Relaxed structures from a DFT study of an adlayer of atomic H on Al-terminated γ-TiAl(110)

They can include metastable forms and reference structures, such as a clean host or a free molecule. Learned potentials proposed many of the starting structures, and made any amorphous part.

A slab (Al48H24Ti36), relaxed in rev-vdW-DF2 with the first 48 atoms held:
108
Lattice="12.1905 0 0 -4.0635 11.2331 0 0 0 22.5" pbc="T T F"
Al 0 1.404 6
Al 4.064 1.404 6
Al 8.127 1.404 6
Al 0 4.212 6
Al 4.064 4.212 6
Al 8.127 4.212 6
Al 0 7.021 6
Al 4.064 7.021 6
Al 8.127 7.021 6
Al 0 9.829 6
Al 4.064 9.829 6
Al 8.127 9.829 6
Ti 2.032 0 7.404
Ti 6.095 0 7.404
Ti 10.159 0 7.404
Ti 2.032 2.808 7.404
Ti 6.095 2.808 7.404
Ti 10.159 2.808 7.404
Ti -2.032 5.617 7.404
Ti 2.032 5.617 7.404
Ti 6.095 5.617 7.404
Ti -2.032 8.425 7.404
Ti 2.032 8.425 7.404
Ti 6.095 8.425 7.404
Al 0 1.404 8.808
Al 4.064 1.404 8.808
Al 8.127 1.404 8.808
Al 0 4.212 8.808
Al 4.064 4.212 8.808
Al 8.127 4.212 8.808
Al 0 7.021 8.808
Al 4.064 7.021 8.808
Al 8.127 7.021 8.808
Al 0 9.829 8.808
Al 4.064 9.829 8.808
Al 8.127 9.829 8.808
Ti 2.032 0 10.212
Ti 6.095 0 10.212
Ti 10.159 0 10.212
Ti 2.032 2.808 10.212
Ti 6.095 2.808 10.212
Ti 10.159 2.808 10.212
Ti -2.032 5.617 10.212
Ti 2.032 5.617 10.212
Ti 6.095 5.617 10.212
Ti -2.032 8.425 10.212
Ti 2.032 8.425 10.212
Ti 6.095 8.425 10.212
Al 4.061 1.428 11.535
Al 8.116 1.337 11.585
Al 0.022 1.459 11.562
Al -0.019 4.205 11.619
Al 8.114 4.21 11.581
Al -0.023 6.996 11.63
Al 8.142 7.025 11.61
Al -0.05 9.801 11.574
Al 4.065 9.82 11.634
Al 8.171 9.825 11.578
Al 4.109 4.285 11.668
Al 4.07 7.057 11.767
Ti 2.149 2.834 12.908
Ti 1.819 11.224 12.935
Ti 2.014 0.057 13.018
Ti 10.383 0.058 12.96
Ti 6.162 2.746 13.01
Ti 9.983 2.77 12.981
Ti 6.176 5.6 13.136
Ti 10.095 5.563 13.087
Ti -2.003 8.423 13.073
Ti 2.017 5.593 13.155
Ti 1.894 8.485 13.161
Ti 6.197 8.536 13.15
Al 4.047 1.434 14.244
Al 4.033 9.885 14.215
H 6.153 1.341 14.306
Al 8.12 1.32 14.293
H 10.255 1.406 14.33
Al 0.049 1.487 14.299
H 2.014 1.489 14.287
H 1.825 4.08 14.286
H 6.382 4.095 14.304
Al -0.046 4.19 14.335
H 1.577 7.031 14.297
H 6.462 7.068 14.306
H -2.025 9.875 14.33
H 1.637 9.964 14.322
H 6.507 10.001 14.324
H 10.044 4.128 14.357
H -1.98 7.003 14.35
Al 8.22 7.037 14.354
Al 4.061 4.16 14.597
H 2.925 5.64 14.73
H 5.214 5.607 14.685
Al 4.075 7.047 14.651
H 2.912 8.548 14.741
H 5.193 8.606 14.727
Al -0.11 9.907 14.727
Al 8.159 4.169 14.754
Al -0.118 6.977 14.768
Al 8.248 9.878 14.752
H 4.06 11.166 15.447
H -0.023 2.82 15.485
H 4.1 4.045 16.194
H 4.126 7.114 16.241
H -0.159 10.038 16.318
H 8.284 9.959 16.347
H 8.151 4.1 16.351
H -0.167 6.946 16.362

A slab (Al48H24Ti36), relaxed in rev-vdW-DF2 with the first 48 atoms held:
108
Lattice="12.1905 0 0 -4.0635 11.2331 0 0 0 22.5" pbc="T T F"
Al 0 1.404 6
Al 4.064 1.404 6
Al 8.127 1.404 6
Al 0 4.212 6
Al 4.064 4.212 6
Al 8.127 4.212 6
Al 0 7.021 6
Al 4.064 7.021 6
Al 8.127 7.021 6
Al 0 9.829 6
Al 4.064 9.829 6
Al 8.127 9.829 6
Ti 2.032 0 7.404
Ti 6.095 0 7.404
Ti 10.159 0 7.404
Ti 2.032 2.808 7.404
Ti 6.095 2.808 7.404
Ti 10.159 2.808 7.404
Ti -2.032 5.617 7.404
Ti 2.032 5.617 7.404
Ti 6.095 5.617 7.404
Ti -2.032 8.425 7.404
Ti 2.032 8.425 7.404
Ti 6.095 8.425 7.404
Al 0 1.404 8.808
Al 4.064 1.404 8.808
Al 8.127 1.404 8.808
Al 0 4.212 8.808
Al 4.064 4.212 8.808
Al 8.127 4.212 8.808
Al 0 7.021 8.808
Al 4.064 7.021 8.808
Al 8.127 7.021 8.808
Al 0 9.829 8.808
Al 4.064 9.829 8.808
Al 8.127 9.829 8.808
Ti 2.032 0 10.212
Ti 6.095 0 10.212
Ti 10.159 0 10.212
Ti 2.032 2.808 10.212
Ti 6.095 2.808 10.212
Ti 10.159 2.808 10.212
Ti -2.032 5.617 10.212
Ti 2.032 5.617 10.212
Ti 6.095 5.617 10.212
Ti -2.032 8.425 10.212
Ti 2.032 8.425 10.212
Ti 6.095 8.425 10.212
Al 4.061 1.433 11.536
Al -0.048 9.823 11.547
Al 8.113 1.328 11.577
Al 0.014 1.447 11.574
Al -0.018 4.201 11.611
Al 8.12 4.207 11.58
Al -0.022 6.967 11.606
Al 8.166 7.018 11.603
Al 4.039 9.825 11.632
Al 8.19 9.819 11.584
Al 4.107 4.29 11.663
Al 4.051 7.059 11.761
Ti 2.144 2.853 12.907
Ti 1.815 11.223 12.943
Ti 10.379 0.004 12.989
Ti 2.033 0.064 13.024
Ti 6.187 2.745 13
Ti 9.976 2.726 12.982
Ti 10.095 5.525 13.099
Ti 6.181 5.628 13.136
Ti -1.919 8.399 13.093
Ti 6.247 8.499 13.072
Ti 2.03 5.616 13.185
Ti 1.791 8.475 13.184
H -0.145 8.438 14.081
Al 4.049 1.512 14.225
Al 4.063 9.816 14.219
H 6.164 1.349 14.293
Al 8.103 1.279 14.29
Al 0.039 1.441 14.313
H 10.21 1.365 14.348
H 1.978 1.502 14.271
Al -0.045 4.091 14.303
H 1.846 4.079 14.298
H 6.399 4.099 14.283
Al 8.224 7.027 14.343
H 6.423 7.106 14.341
H -2.008 9.889 14.334
H 1.591 9.982 14.345
H 10.017 4.077 14.352
H -1.959 6.951 14.361
H 1.533 7.005 14.355
H 6.417 9.891 14.366
Al 4.043 4.198 14.63
Al 4.147 7.105 14.591
H 5.22 5.583 14.681
H 2.856 8.549 14.737
Al 8.229 9.842 14.727
Al 8.158 4.143 14.753
H 2.95 5.7 14.757
Al -0.126 10.136 14.826
Al -0.128 6.701 14.867
H 4.005 11.124 15.434
H -0.017 2.762 15.508
H 4.102 4.067 16.225
H 4.271 7.235 16.179
H 8.139 4.083 16.349
H 8.306 9.901 16.323
H -0.202 7.065 16.408
H -0.173 9.875 16.389

A slab (Al48H30Ti36), relaxed in rev-vdW-DF2 with the first 48 atoms held:
114
Lattice="12.1905 0 0 -4.0635 11.2331 0 0 0 22.5" pbc="T T F"
Al 0 1.404 6
Al 4.064 1.404 6
Al 8.127 1.404 6
Al 0 4.212 6
Al 4.064 4.212 6
Al 8.127 4.212 6
Al 0 7.021 6
Al 4.064 7.021 6
Al 8.127 7.021 6
Al 0 9.829 6
Al 4.064 9.829 6
Al 8.127 9.829 6
Ti 2.032 0 7.404
Ti 6.095 0 7.404
Ti 10.159 0 7.404
Ti 2.032 2.808 7.404
Ti 6.095 2.808 7.404
Ti 10.159 2.808 7.404
Ti -2.032 5.617 7.404
Ti 2.032 5.617 7.404
Ti 6.095 5.617 7.404
Ti -2.032 8.425 7.404
Ti 2.032 8.425 7.404
Ti 6.095 8.425 7.404
Al 0 1.404 8.808
Al 4.064 1.404 8.808
Al 8.127 1.404 8.808
Al 0 4.212 8.808
Al 4.064 4.212 8.808
Al 8.127 4.212 8.808
Al 0 7.021 8.808
Al 4.064 7.021 8.808
Al 8.127 7.021 8.808
Al 0 9.829 8.808
Al 4.064 9.829 8.808
Al 8.127 9.829 8.808
Ti 2.032 0 10.212
Ti 6.095 0 10.212
Ti 10.159 0 10.212
Ti 2.032 2.808 10.212
Ti 6.095 2.808 10.212
Ti 10.159 2.808 10.212
Ti -2.032 5.617 10.212
Ti 2.032 5.617 10.212
Ti 6.095 5.617 10.212
Ti -2.032 8.425 10.212
Ti 2.032 8.425 10.212
Ti 6.095 8.425 10.212
Al -0.004 7.001 11.546
Al 0.018 1.385 11.575
Al 4.028 1.414 11.572
Al 8.139 1.385 11.587
Al -0.004 4.201 11.579
Al 4.03 4.269 11.635
Al 8.169 7.001 11.594
Al 8.177 9.787 11.61
Al -0.012 9.863 11.553
Al 8.161 4.186 11.662
Al 4.022 7.052 11.731
Al 4.036 9.845 11.767
Ti 5.985 2.826 12.948
Ti 1.986 2.769 12.964
Ti -1.932 5.599 13.044
Ti -2.026 11.2 13.014
Ti 5.948 0.075 13.129
Ti 10.251 2.8 13.098
Ti 1.923 5.609 13.068
Ti 6.066 5.61 13.068
Ti -1.852 8.393 13.076
Ti 6.122 8.416 13.064
Ti 1.806 8.453 13.112
Ti 6.239 11.211 13.082
H -0.079 8.42 14.015
Al 8.133 1.4 14.127
H 10.683 1.373 14.232
H 1.863 4.096 14.249
H 6.323 4.137 14.244
H 2.022 1.39 14.271
H 5.682 1.557 14.297
H 10.418 4.231 14.33
H 1.524 6.972 14.251
H 6.525 7.016 14.251
Al 8.278 7.009 14.258
H -1.941 9.84 14.34
H 6.567 9.799 14.261
H 1.561 9.903 14.302
H -1.709 6.92 14.356
Al 0.049 4.029 14.529
Al 3.927 1.502 14.594
Al 4.032 4.233 14.55
Al 8.179 4.264 14.591
H 2.874 5.639 14.623
H 5.173 5.669 14.645
Al 4.001 7.044 14.617
H 5.183 8.425 14.625
H 2.848 8.461 14.615
Al 4.055 9.856 14.609
H 7 0.115 14.686
H 9.274 0.099 14.654
Al 0.16 1.316 14.724
H 9.267 2.63 14.698
Al 8.295 9.723 14.679
Al -0.11 10.047 14.854
Al -0.022 6.587 15.021
H 0.053 4.791 15.987
H 4.025 4.136 16.141
H 3.83 1.348 16.181
H 8.05 4.04 16.168
H 3.974 7.052 16.209
H 4.037 9.894 16.198
H 0.205 1.457 16.312
H 8.311 9.698 16.275
H -0.037 7.257 16.445
H -0.174 9.728 16.398

A slab (Al48H30Ti36), relaxed in rev-vdW-DF2 with the first 48 atoms held:
114
Lattice="12.1905 0 0 -4.0635 11.2331 0 0 0 22.5" pbc="T T F"
Al 0 1.404 6
Al 4.064 1.404 6
Al 8.127 1.404 6
Al 0 4.212 6
Al 4.064 4.212 6
Al 8.127 4.212 6
Al 0 7.021 6
Al 4.064 7.021 6
Al 8.127 7.021 6
Al 0 9.829 6
Al 4.064 9.829 6
Al 8.127 9.829 6
Ti 2.032 0 7.404
Ti 6.095 0 7.404
Ti 10.159 0 7.404
Ti 2.032 2.808 7.404
Ti 6.095 2.808 7.404
Ti 10.159 2.808 7.404
Ti -2.032 5.617 7.404
Ti 2.032 5.617 7.404
Ti 6.095 5.617 7.404
Ti -2.032 8.425 7.404
Ti 2.032 8.425 7.404
Ti 6.095 8.425 7.404
Al 0 1.404 8.808
Al 4.064 1.404 8.808
Al 8.127 1.404 8.808
Al 0 4.212 8.808
Al 4.064 4.212 8.808
Al 8.127 4.212 8.808
Al 0 7.021 8.808
Al 4.064 7.021 8.808
Al 8.127 7.021 8.808
Al 0 9.829 8.808
Al 4.064 9.829 8.808
Al 8.127 9.829 8.808
Ti 2.032 0 10.212
Ti 6.095 0 10.212
Ti 10.159 0 10.212
Ti 2.032 2.808 10.212
Ti 6.095 2.808 10.212
Ti 10.159 2.808 10.212
Ti -2.032 5.617 10.212
Ti 2.032 5.617 10.212
Ti 6.095 5.617 10.212
Ti -2.032 8.425 10.212
Ti 2.032 8.425 10.212
Ti 6.095 8.425 10.212
Al 8.157 4.178 11.548
Al 8.144 7.027 11.547
Al 8.136 1.348 11.595
Al 0.009 1.409 11.579
Al 4.033 1.46 11.626
Al -0.027 4.232 11.601
Al -0.043 7.016 11.594
Al 4.075 7.032 11.618
Al 8.142 9.842 11.569
Al -0.021 9.851 11.587
Al 4.077 4.26 11.733
Al 4.056 9.823 11.77
Ti 2.02 0.012 12.978
Ti 10.212 2.817 12.987
Ti 6.218 2.852 12.953
Ti 10.039 5.613 13.045
Ti -2.051 8.427 12.981
Ti 10.262 0.025 13.109
Ti 5.959 0.08 13.137
Ti 1.966 2.816 13.08
Ti 1.933 5.642 13.071
Ti 6.321 5.615 13.131
Ti 1.896 8.434 13.085
Ti 6.258 8.428 13.073
H 8.248 5.616 14.012
Al 8.139 1.375 14.19
H 5.549 1.599 14.232
H 1.499 7.02 14.242
Al 4.088 7.054 14.15
H 1.843 1.335 14.28
H 10.492 1.503 14.271
H 6.441 4.128 14.337
H 1.616 4.235 14.268
H 10.086 4.171 14.324
H -2.154 7.091 14.314
H 6.733 7.114 14.282
H -2.05 9.844 14.254
H 1.581 9.841 14.286
H 6.501 9.834 14.288
H 3.06 2.869 14.534
Al 4.134 4.313 14.522
Al 8.245 9.992 14.514
Al -0.119 4.243 14.631
Al -0.196 7.006 14.645
Al -0.159 9.775 14.638
Al 4.022 9.83 14.598
H 6.965 0.117 14.721
H 9.246 0.069 14.693
Al 0.041 1.462 14.715
H 2.966 5.739 14.686
H 5.258 5.833 14.693
H 2.917 8.313 14.676
H 5.21 8.332 14.653
Al 3.85 1.278 14.751
Al 8.211 3.972 14.794
Al 8.297 7.438 15
H 8.309 9.217 15.966
H 4.345 4.11 16.083
H -0.215 4.17 16.221
H -0.27 7.055 16.237
H 4.066 9.81 16.188
H -0.256 9.933 16.223
H 0.091 1.335 16.305
H 3.895 1.496 16.32
H 8.262 4.19 16.361
H 8.356 6.74 16.41

A slab (Al48H30Ti36), relaxed in rev-vdW-DF2 with the first 48 atoms held:
114
Lattice="12.1905 0 0 -4.0635 11.2331 0 0 0 22.5" pbc="T T F"
Al 0 1.404 6
Al 4.064 1.404 6
Al 8.127 1.404 6
Al 0 4.212 6
Al 4.064 4.212 6
Al 8.127 4.212 6
Al 0 7.021 6
Al 4.064 7.021 6
Al 8.127 7.021 6
Al 0 9.829 6
Al 4.064 9.829 6
Al 8.127 9.829 6
Ti 2.032 0 7.404
Ti 6.095 0 7.404
Ti 10.159 0 7.404
Ti 2.032 2.808 7.404
Ti 6.095 2.808 7.404
Ti 10.159 2.808 7.404
Ti -2.032 5.617 7.404
Ti 2.032 5.617 7.404
Ti 6.095 5.617 7.404
Ti -2.032 8.425 7.404
Ti 2.032 8.425 7.404
Ti 6.095 8.425 7.404
Al 0 1.404 8.808
Al 4.064 1.404 8.808
Al 8.127 1.404 8.808
Al 0 4.212 8.808
Al 4.064 4.212 8.808
Al 8.127 4.212 8.808
Al 0 7.021 8.808
Al 4.064 7.021 8.808
Al 8.127 7.021 8.808
Al 0 9.829 8.808
Al 4.064 9.829 8.808
Al 8.127 9.829 8.808
Ti 2.032 0 10.212
Ti 6.095 0 10.212
Ti 10.159 0 10.212
Ti 2.032 2.808 10.212
Ti 6.095 2.808 10.212
Ti 10.159 2.808 10.212
Ti -2.032 5.617 10.212
Ti 2.032 5.617 10.212
Ti 6.095 5.617 10.212
Ti -2.032 8.425 10.212
Ti 2.032 8.425 10.212
Ti 6.095 8.425 10.212
Al 0.014 1.46 11.496
Al 8.169 9.799 11.537
Al 8.155 1.341 11.593
Al 4.018 1.458 11.578
Al 8.141 4.165 11.565
Al -0.043 4.263 11.594
Al -0.046 7.018 11.617
Al 8.14 7.037 11.587
Al -0.062 9.831 11.565
Al 4.081 9.831 11.636
Al 4.084 4.267 11.723
Al 4.095 7.056 11.781
Ti 5.885 0.021 12.932
Ti 1.924 0.08 12.99
Ti 10.509 0.053 12.999
Ti 6.229 2.745 13.023
Ti 10.173 2.76 13.02
Ti 1.867 2.865 12.983
Ti 10.002 5.594 13.07
Ti 1.979 5.673 13.136
Ti -2.028 8.451 13.093
Ti 1.949 8.533 13.12
Ti 6.27 5.571 13.15
Ti 6.259 8.527 13.162
H 0.129 0.127 13.91
H 8.215 5.542 14.025
H -0.385 8.528 14.104
Al 8.16 1.244 14.239
Al 4.091 9.882 14.209
H 5.922 1.378 14.305
H 1.841 1.537 14.32
Al 3.984 1.61 14.316
H 10.048 4.14 14.338
H 1.713 4.189 14.301
H -2.121 7.007 14.347
H 1.496 7.102 14.288
H 6.562 7.063 14.287
H -2.068 9.966 14.322
H 1.49 10.031 14.335
H 10.464 1.445 14.371
H 6.454 4.06 14.357
Al -0.108 4.319 14.43
H 6.533 9.986 14.356
Al 4.06 4.244 14.503
Al 4.103 7.075 14.648
H 5.258 5.638 14.676
H 2.927 5.695 14.695
H 2.933 8.604 14.724
H 5.239 8.589 14.735
Al 8.195 3.848 14.841
Al -0.194 6.914 14.804
Al 8.237 7.165 14.832
Al 8.263 9.8 14.781
Al 0.034 1.812 14.924
Al -0.19 10.305 14.911
H 4.127 11.15 15.443
H 3.924 0.864 15.789
H -0.175 3.576 15.903
H 4.075 4.026 16.093
H 4.126 7.13 16.238
H 0.098 1.146 16.351
H 8.263 4.177 16.387
H 8.275 6.859 16.384
H -0.232 7.137 16.372
H -0.252 9.699 16.367
H 8.358 9.984 16.351

A slab (Al48H30Ti36), relaxed in rev-vdW-DF2 with the first 48 atoms held:
114
Lattice="12.1905 0 0 -4.0635 11.2331 0 0 0 22.5" pbc="T T F"
Al 0 1.404 6
Al 4.064 1.404 6
Al 8.127 1.404 6
Al 0 4.212 6
Al 4.064 4.212 6
Al 8.127 4.212 6
Al 0 7.021 6
Al 4.064 7.021 6
Al 8.127 7.021 6
Al 0 9.829 6
Al 4.064 9.829 6
Al 8.127 9.829 6
Ti 2.032 0 7.404
Ti 6.095 0 7.404
Ti 10.159 0 7.404
Ti 2.032 2.808 7.404
Ti 6.095 2.808 7.404
Ti 10.159 2.808 7.404
Ti -2.032 5.617 7.404
Ti 2.032 5.617 7.404
Ti 6.095 5.617 7.404
Ti -2.032 8.425 7.404
Ti 2.032 8.425 7.404
Ti 6.095 8.425 7.404
Al 0 1.404 8.808
Al 4.064 1.404 8.808
Al 8.127 1.404 8.808
Al 0 4.212 8.808
Al 4.064 4.212 8.808
Al 8.127 4.212 8.808
Al 0 7.021 8.808
Al 4.064 7.021 8.808
Al 8.127 7.021 8.808
Al 0 9.829 8.808
Al 4.064 9.829 8.808
Al 8.127 9.829 8.808
Ti 2.032 0 10.212
Ti 6.095 0 10.212
Ti 10.159 0 10.212
Ti 2.032 2.808 10.212
Ti 6.095 2.808 10.212
Ti 10.159 2.808 10.212
Ti -2.032 5.617 10.212
Ti 2.032 5.617 10.212
Ti 6.095 5.617 10.212
Ti -2.032 8.425 10.212
Ti 2.032 8.425 10.212
Ti 6.095 8.425 10.212
Al 8.147 1.349 11.585
Al 0.016 1.407 11.58
Al 4.029 1.462 11.627
Al -0.032 4.231 11.595
Al 8.162 4.176 11.557
Al 4.059 4.25 11.585
Al -0.045 7.024 11.593
Al 8.143 7.02 11.559
Al 8.149 9.838 11.578
Al -0.026 9.858 11.59
Al 4.081 7.015 11.775
Al 4.066 9.819 11.756
Ti 6.185 2.834 12.94
Ti 2.031 0.035 13.004
Ti 10.227 2.817 12.992
Ti 10.054 5.619 13.049
Ti -2.038 8.441 12.995
Ti 10.276 0.017 13.091
Ti 5.998 0.07 13.097
Ti 1.949 2.829 13.078
Ti 1.916 5.641 13.066
Ti 1.895 8.44 13.092
Ti 6.257 8.405 13.098
Ti 6.316 5.573 13.175
H 8.261 5.606 14.027
Al 4.084 4.271 14.114
Al 8.162 1.369 14.173
H 5.684 1.56 14.223
H 1.536 4.246 14.223
H 1.881 1.374 14.307
H 10.511 1.488 14.256
H 6.53 4.063 14.331
H 10.113 4.179 14.319
H 1.562 7.023 14.273
H -2.126 7.095 14.323
H 6.524 9.836 14.273
H -2.034 9.858 14.279
H 1.57 9.868 14.256
H 6.655 7.077 14.35
Al 8.254 9.989 14.536
Al 4.05 7.022 14.61
H 2.884 8.442 14.631
H 5.207 8.421 14.6
Al 4.048 9.839 14.599
H 6.989 0.098 14.684
H 9.271 0.064 14.672
Al 3.945 1.386 14.674
Al 0.053 1.467 14.711
H 2.962 3.026 14.67
Al -0.144 4.258 14.657
H 2.929 5.527 14.655
H 5.222 5.555 14.712
Al -0.168 7.035 14.657
Al -0.143 9.824 14.665
Al 8.255 3.947 14.802
Al 8.281 7.413 14.992
H 8.31 9.224 15.986
H 4.078 1.681 16.234
H -0.211 4.175 16.247
H 4.048 6.996 16.201
H -0.247 7.062 16.249
H 4.082 9.872 16.19
H -0.214 9.982 16.249
H 0.082 1.333 16.301
H 8.288 4.174 16.368
H 8.384 6.739 16.412

A slab (Al48H32Ti36), relaxed in rev-vdW-DF2 with the first 48 atoms held:
116
Lattice="12.1905 0 0 -4.0635 11.2331 0 0 0 22.5" pbc="T T F"
Al 0 1.404 6
Al 4.064 1.404 6
Al 8.127 1.404 6
Al 0 4.212 6
Al 4.064 4.212 6
Al 8.127 4.212 6
Al 0 7.021 6
Al 4.064 7.021 6
Al 8.127 7.021 6
Al 0 9.829 6
Al 4.064 9.829 6
Al 8.127 9.829 6
Ti 2.032 0 7.404
Ti 6.095 0 7.404
Ti 10.159 0 7.404
Ti 2.032 2.808 7.404
Ti 6.095 2.808 7.404
Ti 10.159 2.808 7.404
Ti -2.032 5.617 7.404
Ti 2.032 5.617 7.404
Ti 6.095 5.617 7.404
Ti -2.032 8.425 7.404
Ti 2.032 8.425 7.404
Ti 6.095 8.425 7.404
Al 0 1.404 8.808
Al 4.064 1.404 8.808
Al 8.127 1.404 8.808
Al 0 4.212 8.808
Al 4.064 4.212 8.808
Al 8.127 4.212 8.808
Al 0 7.021 8.808
Al 4.064 7.021 8.808
Al 8.127 7.021 8.808
Al 0 9.829 8.808
Al 4.064 9.829 8.808
Al 8.127 9.829 8.808
Ti 2.032 0 10.212
Ti 6.095 0 10.212
Ti 10.159 0 10.212
Ti 2.032 2.808 10.212
Ti 6.095 2.808 10.212
Ti 10.159 2.808 10.212
Ti -2.032 5.617 10.212
Ti 2.032 5.617 10.212
Ti 6.095 5.617 10.212
Ti -2.032 8.425 10.212
Ti 2.032 8.425 10.212
Ti 6.095 8.425 10.212
Al 0.038 1.445 11.615
Al 4.047 1.4 11.59
Al 8.124 1.386 11.591
Al 4.072 4.215 11.586
Al 8.105 4.175 11.606
Al -0.004 7.003 11.591
Al 8.111 7.016 11.59
Al 4.102 7.062 11.616
Al -0.022 9.792 11.605
Al 8.136 9.831 11.586
Al 0.025 4.239 11.71
Al 4.088 9.855 11.71
Ti 6.049 2.828 13.045
Ti 10.098 2.819 13.017
Ti 6.094 5.609 12.973
Ti 10.062 5.598 13.044
Ti -2.077 8.444 13.045
Ti 1.968 8.436 13.016
Ti -2.033 11.226 12.973
Ti 1.934 11.215 13.044
Ti 10.3 0.022 13.077
Ti 2.068 2.788 13.084
Ti 2.173 5.64 13.076
Ti 6.133 8.405 13.084
H 5.611 1.401 14.133
H -2.516 7.018 14.131
Al 8.112 1.4 14.163
H 10.771 1.487 14.158
H 2.419 4.211 14.247
H 10.029 4.22 14.246
Al -0.014 7.017 14.163
H 2.648 7.106 14.155
H 1.902 9.836 14.246
H 2.172 1.292 14.285
H 5.996 4.278 14.264
H 6.236 6.909 14.287
H 6.481 9.827 14.251
H -2.131 9.895 14.263
H 1.037 2.847 14.577
Al 4.149 4.142 14.646
Al 8.096 4.198 14.641
Al -0.016 4.293 14.558
H 5.094 8.461 14.571
Al -0.032 9.815 14.641
Al 8.212 9.761 14.646
Al 4.047 9.91 14.558
H 9.288 0.126 14.687
H 6.97 0.184 14.669
Al 0.214 1.247 14.744
Al 3.979 1.387 14.666
H 6.95 2.64 14.667
H 9.25 2.602 14.681
H 1.162 5.744 14.687
H -1.156 5.801 14.668
Al 4.278 6.86 14.747
Al 8.043 7.004 14.666
H 1.123 8.218 14.682
H -1.177 8.256 14.668
H -0.213 4.169 16.127
H 3.849 9.784 16.127
H 8.074 4.079 16.225
H 4.194 4.291 16.234
H -0.053 9.696 16.226
H 8.258 9.901 16.235
H 3.972 1.31 16.255
H 0.126 1.484 16.308
H 8.038 6.925 16.255
H 4.189 7.103 16.309

A slab (Al48H32Ti36), relaxed in rev-vdW-DF2 with the first 48 atoms held:
116
Lattice="12.1905 0 0 -4.0635 11.2331 0 0 0 22.5" pbc="T T F"
Al 0 1.404 6
Al 4.064 1.404 6
Al 8.127 1.404 6
Al 0 4.212 6
Al 4.064 4.212 6
Al 8.127 4.212 6
Al 0 7.021 6
Al 4.064 7.021 6
Al 8.127 7.021 6
Al 0 9.829 6
Al 4.064 9.829 6
Al 8.127 9.829 6
Ti 2.032 0 7.404
Ti 6.095 0 7.404
Ti 10.159 0 7.404
Ti 2.032 2.808 7.404
Ti 6.095 2.808 7.404
Ti 10.159 2.808 7.404
Ti -2.032 5.617 7.404
Ti 2.032 5.617 7.404
Ti 6.095 5.617 7.404
Ti -2.032 8.425 7.404
Ti 2.032 8.425 7.404
Ti 6.095 8.425 7.404
Al 0 1.404 8.808
Al 4.064 1.404 8.808
Al 8.127 1.404 8.808
Al 0 4.212 8.808
Al 4.064 4.212 8.808
Al 8.127 4.212 8.808
Al 0 7.021 8.808
Al 4.064 7.021 8.808
Al 8.127 7.021 8.808
Al 0 9.829 8.808
Al 4.064 9.829 8.808
Al 8.127 9.829 8.808
Ti 2.032 0 10.212
Ti 6.095 0 10.212
Ti 10.159 0 10.212
Ti 2.032 2.808 10.212
Ti 6.095 2.808 10.212
Ti 10.159 2.808 10.212
Ti -2.032 5.617 10.212
Ti 2.032 5.617 10.212
Ti 6.095 5.617 10.212
Ti -2.032 8.425 10.212
Ti 2.032 8.425 10.212
Ti 6.095 8.425 10.212
Al -0.018 7.003 11.537
Al -0.029 9.857 11.548
Al 0.013 1.395 11.582
Al 8.135 1.37 11.61
Al 4.024 1.455 11.624
Al -0.018 4.199 11.575
Al 4.042 4.242 11.602
Al 8.162 4.169 11.615
Al 8.17 7.01 11.605
Al 8.172 9.809 11.593
Al 4.043 7.03 11.755
Al 4.049 9.815 11.765
Ti 2.031 0 13.015
Ti -1.989 5.612 12.98
Ti -1.917 8.411 13.031
Ti 1.937 2.792 13.081
Ti 6.145 2.804 13.076
Ti 10.2 2.797 13.067
Ti 1.898 5.611 13.061
Ti 6.183 5.619 13.06
Ti 1.823 8.406 13.113
Ti 6.207 8.416 13.087
Ti 1.889 11.206 13.053
Ti 6.244 11.189 13.075
H -0.148 8.388 14.009
H 5.601 1.395 14.139
Al 8.143 1.352 14.182
H 10.653 1.369 14.172
H 1.569 4.212 14.198
Al 4.082 4.213 14.171
H 6.477 4.251 14.203
H 1.871 1.331 14.297
H 10.254 4.271 14.267
H 1.512 6.939 14.308
H -1.911 6.951 14.313
H 6.576 7.009 14.26
H -1.986 9.844 14.309
H 6.542 9.804 14.295
H 1.546 9.854 14.287
H 6.969 0.071 14.634
Al 3.937 1.522 14.628
Al -0.106 4.055 14.554
H 5.197 5.589 14.644
Al 4.02 6.994 14.601
Al 8.305 7.027 14.605
H 2.857 8.41 14.622
H 5.186 8.389 14.61
Al 4.039 9.814 14.59
H 9.275 0.079 14.669
Al 0.089 1.329 14.75
H 7.009 2.551 14.741
H 9.317 2.605 14.691
H 2.794 3.004 14.711
Al 8.242 4.21 14.657
H 2.91 5.471 14.662
Al 8.277 9.779 14.664
Al -0.141 10.02 14.804
Al -0.126 6.646 14.96
H -0.109 4.797 16.008
H 3.997 1.5 16.223
H 8.228 4.086 16.239
H 8.394 6.866 16.189
H 3.996 6.959 16.192
H 4.037 9.862 16.18
H 0.066 1.483 16.336
H 8.37 9.827 16.255
H -0.184 7.28 16.4
H -0.173 9.778 16.363
